Relaxed point defects in ScZr6N8 (Fm-3m)

Each is one defect in a periodic cell, named by the atoms that it adds and removes. Nearby atoms may have rearranged, and its site needn't be the most stable one. Unless it was free, the lattice is the bulk crystal's, which may come from another functional.

Cu in place of one Sc atom (CuN48Sc5Zr36, net moment 1 μB), relaxed in r2SCAN:
90
Lattice="9.078 -4.539 4.539 18.156 0 0 13.617 -4.539 18.156" pbc="T T T"
Cu 0 0 0
N 2.128 0 0
N 6.898 0 0
Sc 9.078 0 0
N 11.258 0 0
N 16.028 0 0
Zr 4.539 -2.27 2.27
N 6.804 -2.273 2.273
Zr 9.078 -2.285 2.285
N 11.352 -2.273 2.273
Zr 13.617 -2.27 2.27
N 15.882 -2.266 2.266
Zr 18.156 -2.254 2.254
N 20.43 -2.266 2.266
N 18.156 -2.354 4.546
Zr 6.867 -2.276 4.537
N 9.078 -2.267 4.54
Zr 11.289 -2.275 4.538
Zr 15.897 -2.267 4.539
Zr 20.414 -2.268 4.537
N 13.619 -2.189 4.534
N 22.693 -2.188 4.536
N 18.156 -4.532 6.724
Zr 11.289 -4.541 6.802
Zr 15.898 -4.541 6.81
Zr 20.415 -4.539 6.811
Zr 25.023 -4.54 6.803
N 27.234 -4.538 6.811
N 6.812 -2.274 6.804
Zr 9.078 -2.282 6.796
N 11.344 -2.274 6.804
Zr 13.608 -2.283 6.794
N 15.879 -2.27 6.807
Zr 18.156 -2.266 6.812
N 20.433 -2.271 6.808
Zr 22.704 -2.284 6.795
N 13.619 -4.542 6.89
N 22.693 -4.544 6.889
N 11.43 -4.54 9.084
Sc 13.617 -4.547 9.07
N 15.804 -4.533 9.077
N 20.509 -4.532 9.077
Sc 22.695 -4.545 9.072
N 24.881 -4.54 9.085
N 13.613 -2.358 9.075
N 22.698 -2.36 9.066
Zr 6.809 -2.27 9.078
Zr 11.342 -2.27 9.077
Zr 15.887 -2.27 9.078
N 22.692 -4.551 11.257
Zr 11.348 -4.539 11.348
N 13.621 -4.542 11.259
Zr 15.892 -4.54 11.347
Zr 20.426 -4.539 11.348
Zr 24.959 -4.538 11.348
N 18.159 -4.527 11.438
N 27.23 -4.536 11.436
Zr 29.509 -6.808 13.618
N 18.153 -6.718 13.629
N 27.238 -6.72 13.62
N 15.97 -4.538 13.61
Sc 18.156 -4.533 13.623
N 20.342 -4.546 13.618
N 25.047 -4.545 13.618
Sc 27.234 -4.531 13.625
N 29.421 -4.538 13.611
N 18.158 -4.534 15.806
N 27.232 -4.536 15.805
Zr 18.147 -6.794 15.9
N 20.418 -6.807 15.887
Zr 22.695 -6.812 15.883
N 24.972 -6.808 15.888
Zr 27.243 -6.795 15.901
N 29.507 -6.804 15.891
Zr 31.773 -6.796 15.899
N 34.039 -6.804 15.891
N 13.617 -4.54 15.884
Zr 15.828 -4.538 15.892
Zr 20.436 -4.539 15.884
Zr 24.953 -4.537 15.885
Zr 29.563 -4.537 15.893
N 22.695 -4.546 15.971
N 22.695 -6.724 18.149
N 18.158 -6.89 18.159
N 27.232 -6.889 18.161
Zr 20.437 -6.81 18.158
Zr 24.954 -6.811 18.156
Zr 29.562 -6.803 18.157
N 31.773 -6.811 18.155
Zr 33.984 -6.802 18.158

Cu in place of one Zr atom (CuN48Sc6Zr35), relaxed in r2SCAN:
90
Lattice="9.078 -4.539 4.539 18.156 0 0 13.617 -4.539 18.156" pbc="T T T"
Zr 4.539 -2.253 2.286
N 6.811 -2.266 2.284
N 11.349 -2.272 2.277
Zr 13.617 -2.26 2.279
N 15.885 -2.262 2.267
N 20.423 -2.255 2.273
N 9.08 -2.366 4.409
Sc 9.078 -4.529 4.55
N 11.243 -4.528 4.549
N 18.154 -2.367 4.538
Zr 15.903 -2.27 4.536
Zr 20.411 -2.27 4.536
N 13.611 -2.178 4.546
N 22.701 -2.178 4.548
N 25.069 -4.529 4.55
Zr 6.888 -2.257 4.564
Zr 11.266 -2.257 4.565
N 27.232 -4.669 6.712
N 18.158 -4.54 6.711
Zr 11.268 -4.514 6.821
Zr 15.901 -4.542 6.808
Zr 20.409 -4.542 6.808
Zr 25.046 -4.513 6.821
N 6.754 -2.27 6.809
Cu 9.078 -2.27 6.809
N 11.402 -2.269 6.808
Zr 13.64 -2.268 6.807
N 15.879 -2.269 6.808
Zr 18.156 -2.27 6.809
N 20.433 -2.27 6.809
Zr 22.672 -2.271 6.81
N 13.611 -4.53 6.9
N 22.701 -4.532 6.9
N 11.411 -4.536 9.075
Sc 13.617 -4.539 9.078
N 15.823 -4.542 9.081
N 20.488 -4.542 9.081
Sc 22.695 -4.539 9.078
N 24.902 -4.536 9.075
N 13.611 -2.361 9.069
N 22.701 -2.361 9.071
Zr 6.89 -2.282 9.052
Zr 11.268 -2.282 9.053
Zr 15.966 -4.564 11.335
Zr 20.344 -4.565 11.335
N 13.623 -4.548 11.256
N 22.689 -4.546 11.256
Zr 24.981 -4.536 11.348
Zr 29.489 -4.536 11.348
N 27.232 -4.538 11.445
N 18.158 -4.409 11.444
Zr 24.979 -6.808 13.62
Zr 29.487 -6.808 13.62
N 27.236 -6.711 13.618
N 15.991 -4.55 13.607
Sc 18.156 -4.55 13.607
N 20.321 -4.549 13.606
N 25.052 -4.535 13.62
Sc 27.234 -4.531 13.625
N 29.416 -4.536 13.621
N 18.154 -6.712 13.747
N 18.154 -4.514 15.82
N 27.235 -4.52 15.811
Zr 18.158 -6.794 15.928
N 20.423 -6.812 15.872
Zr 22.695 -6.825 15.871
N 24.967 -6.823 15.883
Zr 27.232 -6.767 15.901
N 29.505 -6.816 15.889
Zr 31.773 -6.818 15.877
N 34.041 -6.806 15.879
Zr 20.42 -4.551 15.883
Zr 15.887 -4.539 15.887
Zr 24.965 -4.539 15.887
Zr 29.509 -4.527 15.89
N 13.619 -4.564 15.953
N 22.694 -4.558 15.962
Zr 24.97 -6.812 18.144
N 22.696 -6.733 18.137
N 31.771 -6.742 18.131
Sc 22.695 -4.547 18.148
N 18.155 -6.884 18.175
N 27.236 -6.875 18.181
Zr 20.426 -6.809 18.156
Zr 29.504 -6.809 18.156
Zr 34.037 -6.805 18.168
N 20.513 -4.542 18.152
N 24.877 -4.543 18.153
Zr 22.693 -6.823 20.384
Zr 31.775 -6.85 20.411

Cu in place of one N atom (CuN47Sc6Zr36), relaxed in r2SCAN:
90
Lattice="9.078 -4.539 4.539 18.156 0 0 13.617 -4.539 18.156" pbc="T T T"
Sc 9.055 0 0
N 11.252 0 0
N 15.996 -0.004 0.004
Sc 18.101 0 0
N 6.787 -2.269 2.269
Zr 9.066 -2.261 2.261
N 11.324 -2.267 2.267
Zr 13.592 -2.264 2.264
N 15.864 -2.27 2.27
Zr 18.141 -2.278 2.278
N 20.402 -2.272 2.272
Zr 22.666 -2.275 2.275
Cu 12.702 -4.537 4.537
N 15.948 -4.535 4.535
N 9.087 -2.37 4.539
N 18.14 -2.358 4.541
Zr 6.788 -2.261 4.532
Zr 15.89 -2.272 4.542
Zr 20.414 -2.3 4.548
N 13.577 -2.221 4.539
N 22.685 -2.184 4.535
Zr 11.28 -2.102 4.543
N 18.14 -4.538 6.721
N 27.244 -4.537 6.707
Zr 15.89 -4.544 6.809
Zr 20.414 -4.529 6.777
Zr 24.944 -4.538 6.814
N 6.795 -2.27 6.796
Zr 9.066 -2.259 6.818
N 11.324 -2.264 6.816
Zr 13.59 -2.263 6.815
N 15.87 -2.282 6.808
Zr 18.144 -2.271 6.808
N 20.416 -2.259 6.819
Zr 22.685 -2.27 6.809
N 13.579 -4.539 6.859
N 22.683 -4.544 6.891
Zr 11.281 -4.536 6.976
N 24.868 -4.562 9.058
N 11.417 -4.54 9.095
Sc 13.612 -4.537 9.081
N 15.788 -4.539 9.076
N 20.492 -4.523 9.076
Sc 22.685 -4.541 9.074
N 13.607 -2.355 9.072
N 22.68 -2.368 9.076
Zr 15.875 -2.272 9.071
Zr 24.959 -2.307 9.067
Zr 24.958 -4.551 11.31
N 13.605 -4.54 11.255
Zr 15.874 -4.544 11.347
N 22.682 -4.546 11.256
Zr 11.336 -4.532 11.35
N 18.141 -4.537 11.446
Zr 20.42 -4.528 11.385
N 27.224 -4.533 11.433
Zr 20.419 -6.771 13.629
Zr 29.491 -6.808 13.623
N 18.143 -6.717 13.624
N 27.222 -6.716 13.618
N 25.034 -4.556 13.618
N 15.953 -4.537 13.601
Sc 18.146 -4.535 13.619
N 20.329 -4.519 13.64
Sc 27.229 -4.542 13.616
N 29.405 -4.537 13.617
Zr 15.819 -4.543 15.719
N 18.116 -4.539 15.838
N 27.224 -4.535 15.801
Zr 18.129 -6.815 15.88
N 20.409 -6.808 15.899
Zr 22.683 -6.808 15.888
N 24.955 -6.819 15.876
Zr 27.224 -6.809 15.887
N 29.49 -6.796 15.887
Zr 31.761 -6.818 15.876
N 34.019 -6.816 15.881
Zr 20.429 -4.542 15.889
Zr 24.953 -4.548 15.917
Zr 29.483 -4.532 15.878
N 13.626 -4.539 15.987
N 22.679 -4.541 15.975
Zr 24.953 -6.777 18.146
Zr 33.977 -6.976 18.153
N 18.118 -6.859 18.156
N 27.222 -6.891 18.161
Zr 20.429 -6.809 18.161
Zr 29.483 -6.814 18.155
N 22.679 -6.721 18.155
N 31.783 -6.707 18.154

Ag in place of one Sc atom (AgN48Sc5Zr36), relaxed in r2SCAN:
90
Lattice="9.078 -4.539 4.539 18.156 0 0 13.617 -4.539 18.156" pbc="T T T"
Ag 0 0 0
N 6.898 0 0
Sc 9.078 0 0
N 11.258 0 0
N 15.774 -0.001 0.001
Zr 18.156 -2.243 2.243
Zr 4.539 -2.27 2.27
N 6.809 -2.275 2.275
Zr 9.078 -2.296 2.296
N 11.347 -2.275 2.275
Zr 13.617 -2.27 2.27
N 15.887 -2.264 2.264
N 20.425 -2.264 2.264
N 11.46 -4.538 4.538
Zr 6.842 -2.296 4.538
Zr 11.314 -2.295 4.54
Zr 15.891 -2.262 4.537
Zr 20.42 -2.265 4.535
N 13.634 -2.18 4.534
N 22.678 -2.177 4.537
N 9.078 -2.149 4.54
N 18.157 -2.359 4.552
N 18.155 -4.526 6.719
Zr 11.314 -4.54 6.782
Zr 15.892 -4.543 6.813
Zr 20.421 -4.541 6.816
Zr 24.998 -4.538 6.783
N 6.812 -2.276 6.803
Zr 9.078 -2.294 6.784
N 11.344 -2.275 6.802
Zr 13.613 -2.273 6.8
N 15.883 -2.27 6.806
Zr 18.156 -2.27 6.808
N 20.429 -2.272 6.808
Zr 22.699 -2.278 6.805
N 13.634 -4.541 6.901
N 22.678 -4.544 6.898
N 27.234 -4.538 6.929
N 11.436 -4.537 9.093
Sc 13.617 -4.543 9.074
N 15.798 -4.524 9.08
N 20.515 -4.524 9.081
Sc 22.695 -4.54 9.077
N 24.875 -4.536 9.093
N 13.612 -2.354 9.076
N 22.7 -2.361 9.059
Zr 6.809 -2.27 9.078
Zr 11.341 -2.273 9.074
Zr 15.887 -2.27 9.078
N 22.691 -4.558 11.256
Zr 11.348 -4.539 11.348
N 13.622 -4.541 11.263
Zr 15.893 -4.543 11.344
Zr 20.426 -4.539 11.348
N 18.161 -4.52 11.439
Zr 24.958 -4.535 11.351
N 27.229 -4.537 11.432
Zr 29.51 -6.805 13.621
N 18.152 -6.717 13.636
N 27.239 -6.724 13.619
N 20.336 -4.554 13.614
N 25.053 -4.554 13.615
N 15.976 -4.542 13.602
Sc 18.156 -4.538 13.618
Sc 27.234 -4.535 13.621
N 29.415 -4.541 13.602
N 13.617 -4.54 15.766
N 18.173 -4.534 15.797
N 27.217 -4.537 15.794
Zr 18.152 -6.8 15.89
N 20.422 -6.806 15.887
Zr 22.695 -6.808 15.887
N 24.968 -6.808 15.889
Zr 27.238 -6.805 15.895
N 29.507 -6.803 15.893
Zr 31.773 -6.784 15.911
N 34.039 -6.802 15.892
Zr 15.853 -4.54 15.912
Zr 20.43 -4.537 15.879
Zr 24.959 -4.535 15.882
Zr 29.537 -4.538 15.913
N 22.696 -4.552 15.976
N 22.694 -6.719 18.143
N 18.173 -6.901 18.158
N 27.217 -6.898 18.161
N 31.773 -6.929 18.155
Zr 20.431 -6.813 18.16
Zr 24.96 -6.816 18.158
Zr 29.537 -6.783 18.155
Zr 34.009 -6.782 18.157

Ag in place of one Zr atom (AgN48Sc6Zr35), relaxed in r2SCAN:
90
Lattice="9.078 -4.539 4.539 18.156 0 0 13.617 -4.539 18.156" pbc="T T T"
Zr 4.539 -2.257 2.282
N 6.808 -2.268 2.281
N 11.352 -2.272 2.275
Zr 13.617 -2.264 2.275
N 15.882 -2.264 2.267
N 20.426 -2.258 2.271
N 9.08 -2.377 4.348
Sc 9.078 -4.534 4.544
N 18.153 -2.369 4.538
Zr 15.909 -2.27 4.535
Zr 20.405 -2.27 4.534
N 13.613 -2.177 4.544
N 22.7 -2.178 4.546
N 11.244 -4.528 4.55
N 25.068 -4.528 4.55
Zr 6.867 -2.261 4.555
Zr 11.287 -2.261 4.556
N 27.232 -4.73 6.701
N 18.159 -4.54 6.709
Zr 11.289 -4.523 6.817
Zr 15.907 -4.544 6.808
Zr 20.403 -4.543 6.808
Zr 25.025 -4.522 6.817
N 6.674 -2.271 6.81
Ag 9.078 -2.27 6.809
N 11.482 -2.268 6.807
Zr 13.658 -2.268 6.807
N 15.892 -2.269 6.808
Zr 18.156 -2.27 6.809
N 20.421 -2.27 6.809
Zr 22.654 -2.271 6.81
N 13.612 -4.532 6.9
N 22.699 -4.534 6.901
N 11.41 -4.532 9.071
Sc 13.617 -4.539 9.078
N 15.824 -4.546 9.085
N 20.488 -4.546 9.085
Sc 22.695 -4.539 9.078
N 24.903 -4.532 9.071
N 13.612 -2.361 9.071
N 22.699 -2.362 9.073
Zr 6.869 -2.278 9.061
Zr 11.289 -2.278 9.062
Zr 15.945 -4.555 11.339
Zr 20.365 -4.556 11.339
N 13.622 -4.546 11.256
N 22.691 -4.544 11.255
Zr 24.987 -4.535 11.348
Zr 29.483 -4.534 11.348
N 27.231 -4.538 11.447
N 18.158 -4.348 11.455
Zr 24.985 -6.808 13.622
Zr 29.481 -6.808 13.621
N 27.237 -6.709 13.618
N 15.99 -4.55 13.606
N 20.322 -4.55 13.606
Sc 18.156 -4.544 13.612
N 25.052 -4.536 13.619
Sc 27.234 -4.529 13.627
N 29.416 -4.537 13.62
N 18.154 -6.701 13.808
N 18.154 -4.505 15.827
N 27.235 -4.511 15.811
Zr 18.158 -6.786 15.936
N 20.426 -6.81 15.875
Zr 22.695 -6.821 15.874
N 24.964 -6.82 15.885
Zr 27.232 -6.759 15.909
N 29.508 -6.814 15.889
Zr 31.773 -6.814 15.881
N 34.038 -6.806 15.881
N 13.62 -4.573 15.946
Zr 20.42 -4.551 15.888
Zr 15.887 -4.539 15.887
Zr 24.965 -4.539 15.887
Zr 29.509 -4.527 15.885
N 22.694 -4.567 15.962
Zr 24.97 -6.807 18.144
N 22.696 -6.733 18.128
N 31.771 -6.749 18.122
Sc 22.695 -4.549 18.146
N 18.155 -6.884 18.184
N 27.237 -6.868 18.19
Zr 20.426 -6.809 18.156
Zr 29.504 -6.809 18.156
Zr 34.037 -6.81 18.168
N 20.513 -4.541 18.153
N 24.877 -4.542 18.154
Zr 31.775 -6.858 20.403
Zr 22.693 -6.831 20.376

Ag in place of one N atom (AgN47Sc6Zr36), relaxed in r2SCAN:
90
Lattice="9.078 -4.539 4.539 18.156 0 0 13.617 -4.539 18.156" pbc="T T T"
Ag 3.601 0 0
Sc 9.049 0 0
N 11.249 0 0
N 16.001 -0.004 0.004
Sc 18.108 0 0
N 6.783 -2.27 2.27
Zr 9.065 -2.257 2.257
N 11.324 -2.266 2.266
Zr 13.592 -2.254 2.254
N 15.861 -2.269 2.269
Zr 18.14 -2.282 2.282
N 20.402 -2.273 2.273
Zr 22.665 -2.285 2.285
N 15.942 -4.535 4.535
N 9.085 -2.366 4.538
N 18.138 -2.358 4.542
Zr 6.792 -2.264 4.534
Zr 15.888 -2.267 4.541
N 13.592 -2.178 4.538
N 22.686 -2.188 4.538
Zr 11.258 -2.068 4.543
Zr 20.412 -2.306 4.553
N 18.138 -4.538 6.72
N 27.241 -4.537 6.711
Zr 15.887 -4.544 6.814
Zr 20.413 -4.524 6.771
Zr 24.949 -4.536 6.811
N 6.795 -2.27 6.794
Zr 9.067 -2.254 6.822
N 11.325 -2.262 6.816
Zr 13.59 -2.255 6.823
N 15.868 -2.284 6.807
Zr 18.146 -2.272 6.808
N 20.418 -2.257 6.821
Zr 22.687 -2.27 6.808
N 13.594 -4.54 6.902
N 22.684 -4.541 6.887
Zr 11.259 -4.537 7.011
N 24.873 -4.559 9.056
N 11.415 -4.54 9.11
Sc 13.615 -4.538 9.087
N 15.791 -4.542 9.078
N 20.491 -4.509 9.075
Sc 22.687 -4.536 9.072
N 13.608 -2.352 9.076
N 22.684 -2.364 9.075
Zr 15.878 -2.275 9.073
Zr 24.962 -2.313 9.061
Zr 24.962 -4.555 11.304
N 13.607 -4.539 11.26
Zr 15.876 -4.545 11.343
N 22.684 -4.544 11.258
Zr 11.339 -4.534 11.353
N 18.145 -4.536 11.442
Zr 20.423 -4.522 11.391
N 27.225 -4.537 11.43
Zr 20.423 -6.765 13.633
Zr 29.493 -6.804 13.623
N 18.145 -6.719 13.622
N 27.224 -6.721 13.617
N 25.032 -4.571 13.618
N 15.952 -4.536 13.587
Sc 18.148 -4.533 13.614
N 20.334 -4.517 13.637
Sc 27.232 -4.548 13.616
N 29.408 -4.539 13.62
Zr 15.797 -4.543 15.685
N 18.131 -4.538 15.795
N 27.225 -4.538 15.805
Zr 18.129 -6.823 15.872
N 20.407 -6.807 15.901
Zr 22.685 -6.808 15.889
N 24.957 -6.821 15.874
Zr 27.226 -6.808 15.887
N 29.49 -6.794 15.887
Zr 31.762 -6.822 15.871
N 34.02 -6.816 15.879
Zr 24.951 -4.553 15.923
Zr 20.427 -4.541 15.884
Zr 29.487 -4.534 15.881
N 13.624 -4.538 15.983
N 22.677 -4.542 15.975
Zr 24.952 -6.771 18.141
Zr 33.954 -7.011 18.154
N 18.133 -6.902 18.157
N 27.223 -6.887 18.158
Zr 20.426 -6.814 18.161
Zr 29.488 -6.811 18.153
N 22.677 -6.72 18.155
N 31.78 -6.711 18.154

Ga in place of one Sc atom (GaN48Sc5Zr36), relaxed in r2SCAN:
90
Lattice="9.078 -4.539 4.539 18.156 0 0 13.617 -4.539 18.156" pbc="T T T"
Ga 0 0 0
N 2.143 0 0
N 6.893 0 0
Sc 9.078 0 0
N 11.263 0 0
N 16.013 0 0
Zr 4.539 -2.27 2.27
N 6.812 -2.272 2.272
Zr 9.078 -2.274 2.274
N 11.344 -2.272 2.272
Zr 13.617 -2.27 2.27
N 15.89 -2.267 2.267
Zr 18.156 -2.265 2.265
N 20.422 -2.267 2.267
N 9.078 -2.397 4.539
N 18.156 -2.352 4.536
Zr 6.813 -2.275 4.539
Zr 11.344 -2.274 4.539
Zr 15.886 -2.269 4.538
Zr 20.426 -2.27 4.538
N 13.614 -2.187 4.539
N 22.699 -2.188 4.538
N 18.156 -4.542 6.726
N 27.234 -4.539 6.681
Zr 11.343 -4.539 6.803
Zr 15.886 -4.54 6.808
Zr 20.426 -4.54 6.809
Zr 24.968 -4.539 6.804
N 6.812 -2.272 6.805
Zr 9.078 -2.274 6.804
N 11.344 -2.273 6.806
Zr 13.616 -2.27 6.808
N 15.887 -2.269 6.809
Zr 18.156 -2.269 6.809
N 20.425 -2.269 6.809
Zr 22.696 -2.27 6.808
N 13.613 -4.54 6.89
N 22.698 -4.539 6.891
N 11.43 -4.54 9.074
Sc 13.617 -4.541 9.076
N 15.804 -4.543 9.077
N 20.508 -4.542 9.078
Sc 22.695 -4.539 9.078
N 24.882 -4.539 9.075
N 13.617 -2.355 9.078
N 22.695 -2.352 9.082
Zr 6.809 -2.27 9.078
Zr 11.347 -2.27 9.077
Zr 15.887 -2.27 9.078
Zr 11.348 -4.539 11.348
N 13.617 -4.539 11.262
Zr 15.887 -4.54 11.347
Zr 20.426 -4.539 11.348
N 22.695 -4.535 11.265
Zr 24.964 -4.538 11.348
N 18.156 -4.543 11.43
N 27.234 -4.539 11.433
Zr 29.504 -6.808 13.618
N 18.156 -6.726 13.613
N 27.234 -6.723 13.617
N 15.969 -4.539 13.62
Sc 18.156 -4.539 13.617
N 20.343 -4.536 13.617
N 25.047 -4.535 13.618
Sc 27.234 -4.537 13.619
N 29.421 -4.538 13.621
N 18.153 -4.539 15.804
N 27.238 -4.538 15.805
Zr 18.155 -6.808 15.887
N 20.426 -6.809 15.886
Zr 22.695 -6.809 15.886
N 24.964 -6.809 15.886
Zr 27.235 -6.808 15.887
N 29.507 -6.805 15.889
Zr 31.773 -6.804 15.891
N 34.039 -6.806 15.89
Zr 15.883 -4.539 15.891
Zr 20.425 -4.538 15.886
Zr 24.965 -4.538 15.887
Zr 29.508 -4.539 15.892
N 13.617 -4.539 16.014
N 22.695 -4.536 15.969
N 18.152 -6.89 18.157
N 27.237 -6.891 18.156
Zr 20.425 -6.808 18.157
Zr 24.965 -6.809 18.157
Zr 29.507 -6.804 18.156
Zr 34.039 -6.803 18.156
N 22.695 -6.726 18.159
N 31.773 -6.681 18.156

Ga in place of one Zr atom (GaN48Sc6Zr35), relaxed in r2SCAN:
90
Lattice="9.078 -4.539 4.539 18.156 0 0 13.617 -4.539 18.156" pbc="T T T"
Zr 4.539 -2.269 2.27
N 6.819 -2.268 2.281
N 11.339 -2.272 2.277
Zr 13.617 -2.268 2.271
N 15.895 -2.262 2.267
N 20.415 -2.258 2.271
N 11.258 -4.533 4.544
Sc 18.156 -4.538 4.54
N 25.054 -4.534 4.545
N 18.157 -2.358 4.536
Zr 6.826 -2.262 4.549
Zr 11.331 -2.262 4.549
Zr 15.879 -2.271 4.54
Zr 20.433 -2.272 4.541
N 13.606 -2.186 4.544
N 22.705 -2.186 4.543
Sc 9.078 -4.52 4.558
N 9.079 -2.348 4.568
N 18.155 -4.542 6.72
N 27.233 -4.51 6.73
Zr 11.33 -4.529 6.816
Zr 15.879 -4.537 6.806
Zr 20.433 -4.538 6.807
Zr 24.981 -4.529 6.816
N 6.848 -2.269 6.808
Ga 9.078 -2.27 6.809
N 11.308 -2.27 6.809
Zr 13.633 -2.268 6.807
N 15.889 -2.27 6.809
Zr 18.156 -2.27 6.809
N 20.423 -2.269 6.808
Zr 22.679 -2.271 6.81
N 13.607 -4.535 6.892
N 22.706 -4.534 6.892
N 11.431 -4.54 9.079
Sc 13.617 -4.539 9.078
N 15.803 -4.538 9.077
N 20.509 -4.538 9.077
Sc 22.695 -4.539 9.078
N 24.881 -4.54 9.079
N 13.607 -2.353 9.074
N 22.706 -2.353 9.073
Zr 6.825 -2.277 9.068
Zr 11.33 -2.277 9.068
Zr 11.355 -4.541 11.35
N 13.627 -4.543 11.264
Zr 15.904 -4.549 11.34
Zr 20.409 -4.549 11.34
N 22.684 -4.544 11.264
Zr 24.957 -4.54 11.349
N 18.157 -4.568 11.426
N 27.235 -4.536 11.436
Zr 24.957 -6.806 13.615
Zr 29.511 -6.807 13.616
N 18.155 -6.73 13.588
N 27.233 -6.72 13.62
Sc 18.156 -4.558 13.598
N 15.976 -4.545 13.612
N 20.336 -4.544 13.612
N 25.047 -4.537 13.619
Sc 27.234 -4.54 13.616
N 29.421 -4.537 13.619
N 18.155 -4.543 15.797
N 27.237 -4.547 15.803
Zr 18.157 -6.816 15.896
N 20.415 -6.81 15.875
Zr 22.695 -6.809 15.886
N 24.975 -6.82 15.885
Zr 27.234 -6.799 15.879
N 29.495 -6.816 15.889
Zr 31.773 -6.81 15.885
N 34.051 -6.806 15.879
Zr 15.887 -4.539 15.887
Zr 20.421 -4.54 15.882
Zr 24.965 -4.539 15.887
Zr 29.508 -4.538 15.891
N 13.618 -4.535 15.976
N 22.692 -4.531 15.97
N 18.153 -6.892 18.148
N 27.235 -6.898 18.152
Zr 20.426 -6.809 18.156
Zr 24.969 -6.813 18.155
Zr 29.504 -6.809 18.156
Zr 34.038 -6.804 18.157
N 22.698 -6.725 18.164
N 31.772 -6.719 18.16
N 20.508 -4.541 18.154
N 24.882 -4.541 18.154
Zr 22.695 -6.801 20.416
Zr 31.774 -6.818 20.433

Ga in place of one N atom (GaN47Sc6Zr36), relaxed in r2SCAN:
90
Lattice="9.078 -4.539 4.539 18.156 0 0 13.617 -4.539 18.156" pbc="T T T"
Sc 9.026 -0.001 0.001
N 15.991 -0.01 0.01
Sc 18.088 0 0
Zr 13.592 -2.204 2.204
N 6.783 -2.273 2.273
Zr 9.061 -2.271 2.271
N 11.329 -2.271 2.271
N 15.859 -2.265 2.265
Zr 18.136 -2.269 2.269
N 20.406 -2.266 2.266
Zr 22.666 -2.333 2.333
Ga 13.474 -4.538 4.538
N 15.773 -4.531 4.531
N 20.285 -4.538 4.538
N 9.083 -2.37 4.544
N 18.112 -2.364 4.542
Zr 6.798 -2.267 4.533
N 13.58 -2.304 4.538
Zr 20.388 -2.298 4.543
Zr 15.906 -2.223 4.548
N 22.677 -2.185 4.533
Zr 11.277 -2.112 4.542
N 18.113 -4.534 6.714
N 27.241 -4.536 6.709
N 13.583 -4.54 6.774
Zr 20.386 -4.536 6.781
Zr 24.952 -4.526 6.808
N 6.785 -2.266 6.803
Zr 9.061 -2.263 6.819
N 11.327 -2.273 6.799
N 15.866 -2.277 6.813
Zr 18.136 -2.261 6.813
N 20.407 -2.263 6.819
Zr 22.673 -2.276 6.802
Zr 15.909 -4.549 6.856
N 22.673 -4.547 6.892
Zr 13.591 -2.209 6.867
Zr 11.28 -4.537 6.967
N 24.854 -4.565 9.056
N 11.41 -4.546 9.076
Sc 13.608 -4.542 9.078
N 15.779 -4.533 9.078
N 20.481 -4.538 9.073
Sc 22.675 -4.54 9.073
N 13.603 -2.36 9.068
N 22.668 -2.384 9.071
Zr 24.938 -2.299 9.076
N 13.599 -4.545 11.238
N 22.67 -4.55 11.253
Zr 15.865 -4.547 11.348
Zr 24.947 -4.538 11.326
Zr 29.492 -4.536 11.34
Zr 20.399 -4.537 11.377
N 27.22 -4.529 11.438
N 18.129 -4.532 11.462
Zr 20.408 -6.787 13.616
Zr 24.953 -6.801 13.614
Zr 29.482 -6.809 13.625
N 18.131 -6.714 13.628
N 27.216 -6.699 13.623
N 15.942 -4.534 13.616
Sc 18.136 -4.534 13.618
N 20.315 -4.517 13.643
N 25.027 -4.537 13.624
Sc 27.225 -4.539 13.62
N 29.396 -4.539 13.611
Zr 15.816 -4.542 15.729
Zr 18.13 -6.867 15.826
Zr 20.445 -4.548 15.84
N 27.216 -4.533 15.802
N 20.405 -6.813 15.894
Zr 22.675 -6.813 15.878
N 24.946 -6.819 15.88
Zr 27.212 -6.802 15.893
N 29.48 -6.803 15.883
Zr 31.756 -6.819 15.88
N 34.022 -6.799 15.89
N 18.119 -4.538 15.921
Zr 24.927 -4.543 15.915
Zr 29.493 -4.533 15.884
N 13.622 -4.544 15.987
N 22.651 -4.542 15.981
Zr 29.491 -6.808 18.143
Zr 33.975 -6.967 18.154
Zr 20.448 -6.856 18.166
N 27.212 -6.892 18.164
N 18.122 -6.774 18.157
Zr 24.925 -6.781 18.153
N 22.652 -6.714 18.151
N 31.78 -6.709 18.153
